Relaxed surfaces of Sc5Pt3 (P63/mcm)

Miller indices refer to the conventional cell with roughly a = 8.0 Å, c = 5.8 Å. A slab's termination, or an adsorbate's site, needn't be the most stable one. Unless it was free, the lattice is the bulk crystal's, which may come from another functional.

A (0001) slab (24 Pt and 40 Sc atoms), relaxed in r2SCAN:
64
Lattice="8.0095 0 0 0 13.8728 0 0 0 26.0765" pbc="T T F"
Sc 3.908 2.393 7.37
Sc 7.913 4.543 7.37
Pt 6.339 2.811 8.712
Pt 2.335 4.125 8.712
Sc 5.072 8.679 8.917
Sc 1.067 12.131 8.917
Sc 5.944 0.132 9.035
Pt 3.09 0.187 8.975
Pt 7.095 6.75 8.975
Sc 1.939 6.804 9.035
Sc 0.955 1.779 9.096
Sc 4.96 5.158 9.096
Pt 2.511 9.511 9.108
Pt 6.515 11.299 9.108
Sc 8 9.195 9.946
Sc 3.995 11.615 9.946
Sc 3.986 2.405 10.254
Sc 7.991 4.532 10.254
Pt 5.57 9.668 11.515
Pt 1.565 11.141 11.515
Pt 4.829 0.044 11.6
Pt 0.824 6.892 11.6
Sc 3.005 8.626 11.62
Sc 7.01 12.184 11.62
Sc 1.969 0.006 11.677
Pt 1.58 2.755 11.733
Pt 5.585 4.181 11.733
Sc 5.974 6.931 11.677
Sc 7.036 1.694 11.842
Sc 3.032 5.243 11.842
Sc 7.979 9.236 12.905
Sc 3.974 11.573 12.905
Sc 4.036 2.3 13.172
Sc 0.031 4.637 13.172
Sc 4.978 8.63 14.234
Sc 0.973 12.179 14.234
Pt 2.425 9.692 14.344
Pt 6.43 11.117 14.344
Sc 2.036 6.942 14.399
Sc 6.04 13.867 14.399
Sc 1 1.689 14.457
Sc 5.004 5.247 14.457
Pt 7.185 6.981 14.476
Pt 3.18 13.829 14.476
Pt 6.445 2.732 14.562
Pt 2.44 4.205 14.562
Sc 0.019 9.341 15.822
Sc 4.024 11.468 15.822
Sc 4.014 2.258 16.13
Sc 0.01 4.678 16.13
Pt 1.494 2.574 16.968
Pt 5.499 4.362 16.968
Sc 6.07 7.069 17.042
Sc 3.049 8.715 16.98
Sc 7.054 12.094 16.98
Sc 2.066 13.741 17.042
Pt 0.914 7.123 17.102
Pt 4.919 13.686 17.102
Sc 6.943 1.742 17.16
Sc 2.938 5.194 17.16
Pt 5.675 9.748 17.365
Pt 1.67 11.061 17.365
Sc 0.097 9.33 18.706
Sc 4.101 11.48 18.706

A (0001) slab (12 Pt and 20 Sc atoms), relaxed in r2SCAN with the first 16 atoms held:
32
Lattice="8.0095 0 0 -4.0047 6.9364 0 0 0 24.6794" pbc="T T F"
Sc 4.005 2.312 10.244
Sc 0 4.624 10.244
Sc 1.947 0 11.641
Pt 4.833 0 11.641
Sc -0.974 1.687 11.641
Pt 1.588 2.751 11.641
Pt -2.417 4.186 11.641
Sc 3.031 5.25 11.641
Sc 4.005 2.312 13.038
Sc 0 4.624 13.038
Pt 3.176 0 14.435
Sc 6.062 0 14.435
Sc 0.974 1.687 14.435
Pt -1.588 2.751 14.435
Pt 2.417 4.186 14.435
Sc -3.031 5.25 14.435
Sc 4.005 2.312 7.378
Sc 0 4.624 7.378
Pt 3.23 0 8.752
Pt -1.615 2.797 8.752
Pt 2.39 4.14 8.752
Sc 5.958 0 9.032
Sc 1.026 1.777 9.032
Sc -2.979 5.159 9.032
Sc 4.005 2.312 15.979
Sc 0 4.624 15.979
Pt 5.025 0 16.928
Pt 1.492 2.585 16.928
Pt -2.512 4.351 16.928
Sc 2.136 0 17.186
Sc -1.068 1.85 17.186
Sc 2.937 5.086 17.186

A (10-12) slab (24 Pt and 40 Sc atoms), relaxed in r2SCAN:
64
Lattice="8.0095 0 0 0 14.9561 0 0 0 24.7308" pbc="T T F"
Sc 0.06 4.325 7.841
Sc 3.944 11.803 7.841
Pt 6.597 2.038 7.904
Pt 5.417 9.516 7.904
Sc 0.985 0.977 8.092
Sc 3.019 8.455 8.092
Sc 3.996 2.103 8.629
Sc 0.009 9.581 8.629
Pt 0.832 6.929 8.681
Sc 6.026 6.992 8.709
Pt 3.172 14.407 8.681
Sc 5.988 14.47 8.709
Pt 5.604 4.404 9.419
Sc 2.995 5.393 9.353
Pt 6.41 11.882 9.419
Sc 1.01 12.871 9.353
Pt 1.602 3.047 9.721
Pt 2.402 10.525 9.721
Sc 7.017 2.108 10.5
Sc 4.998 9.586 10.5
Sc 7.966 5.24 10.637
Sc 4.049 12.718 10.637
Pt 4.839 0.508 11.061
Sc 1.999 0.566 11.141
Sc 2.006 8.044 11.141
Pt 7.175 7.986 11.061
Sc 3.967 3.157 11.406
Sc 0.038 10.635 11.406
Sc 4.972 6.44 11.733
Sc 7.042 13.918 11.733
Pt 2.404 5.436 12.072
Pt 1.6 12.914 12.072
Pt 6.409 4.13 12.659
Pt 5.605 11.608 12.659
Sc 0.967 3.126 12.998
Sc 3.037 10.604 12.998
Sc 7.972 6.409 13.324
Sc 4.043 13.887 13.324
Sc 6.011 1.522 13.59
Sc 6.004 9 13.59
Pt 3.17 1.58 13.67
Pt 0.834 9.058 13.67
Sc 3.961 4.326 14.094
Sc 0.044 11.805 14.094
Sc 3.012 7.458 14.231
Sc 0.993 14.936 14.231
Pt 5.607 6.519 15.009
Pt 6.407 13.997 15.009
Pt 1.599 5.162 15.311
Pt 2.405 12.64 15.311
Sc 7 4.173 15.378
Sc 5.015 11.651 15.378
Sc 2.021 2.574 16.022
Sc 1.983 10.052 16.022
Pt 4.837 2.637 16.05
Sc 8.001 7.463 16.102
Pt 7.177 10.115 16.05
Sc 4.013 14.941 16.102
Sc 7.024 1.111 16.639
Sc 4.99 8.589 16.639
Pt 1.413 0.05 16.826
Pt 2.592 7.528 16.826
Sc 4.065 5.242 16.89
Sc 7.949 12.72 16.89

A (11-22) slab (30 Pt and 50 Sc atoms), relaxed in r2SCAN:
80
Lattice="9.7663 0 0 0 13.8728 0 0 0 25.4093" pbc="T T F"
Sc 4.923 1.722 7.82
Sc 1.6 2.536 7.818
Sc 1.6 11.337 7.818
Sc 4.923 12.151 7.82
Sc 6.473 4.68 7.902
Sc 6.473 9.193 7.902
Pt 0.429 0 7.955
Pt 9.259 4.249 8.165
Pt 9.259 9.624 8.165
Sc 4.024 6.936 8.305
Sc 9.092 6.936 8.287
Pt 3.844 4.139 8.442
Pt 3.844 9.733 8.442
Pt 3.133 0 8.598
Sc 8.329 1.727 8.893
Sc 8.329 12.146 8.893
Pt 6.575 6.936 9.401
Sc 1.716 5.147 9.912
Sc 1.716 8.725 9.912
Pt 6.046 2.734 10.011
Pt 6.046 11.139 10.011
Sc 3.208 2.217 10.363
Sc 8.021 4.672 10.425
Sc 8.021 9.2 10.425
Sc 3.208 11.656 10.363
Sc 0.808 0 10.541
Sc 5.835 0 10.56
Pt 0.512 2.743 10.615
Pt 0.512 11.13 10.615
Sc 4.897 5.236 10.992
Pt 9.626 6.936 11.017
Sc 4.897 8.637 10.992
Pt 3.449 0 12.109
Sc 8.206 1.72 12.19
Sc 8.206 12.153 12.19
Pt 2.768 4.19 12.427
Pt 2.768 9.683 12.427
Sc 2.494 6.936 12.622
Sc 4.883 2.391 12.705
Sc 0 4.636 12.705
Sc 0 9.237 12.705
Sc 4.883 11.482 12.705
Sc 7.273 6.936 12.787
Pt 6.999 4.19 12.982
Pt 6.999 9.683 12.982
Sc 1.56 1.72 13.219
Sc 1.56 12.153 13.219
Pt 6.317 0 13.3
Sc 4.869 5.236 14.417
Pt 0.14 6.936 14.392
Sc 4.869 8.637 14.417
Sc 3.932 0 14.849
Pt 9.254 2.743 14.794
Pt 9.254 11.13 14.794
Sc 8.958 0 14.868
Sc 6.558 2.217 15.047
Sc 1.746 4.672 14.984
Sc 1.746 9.2 14.984
Sc 6.558 11.656 15.047
Pt 3.72 2.734 15.398
Pt 3.72 11.139 15.398
Sc 8.05 5.147 15.497
Sc 8.05 8.725 15.497
Pt 3.192 6.936 16.008
Sc 1.438 1.727 16.516
Sc 1.438 12.146 16.516
Pt 6.633 0 16.812
Pt 5.922 4.139 16.967
Pt 5.922 9.733 16.967
Sc 0.674 6.936 17.122
Sc 5.742 6.936 17.105
Pt 0.507 4.249 17.244
Pt 0.507 9.624 17.244
Pt 9.338 0 17.454
Sc 3.293 4.68 17.507
Sc 3.293 9.193 17.507
Sc 4.843 1.722 17.589
Sc 8.166 2.536 17.591
Sc 8.166 11.337 17.591
Sc 4.843 12.151 17.589
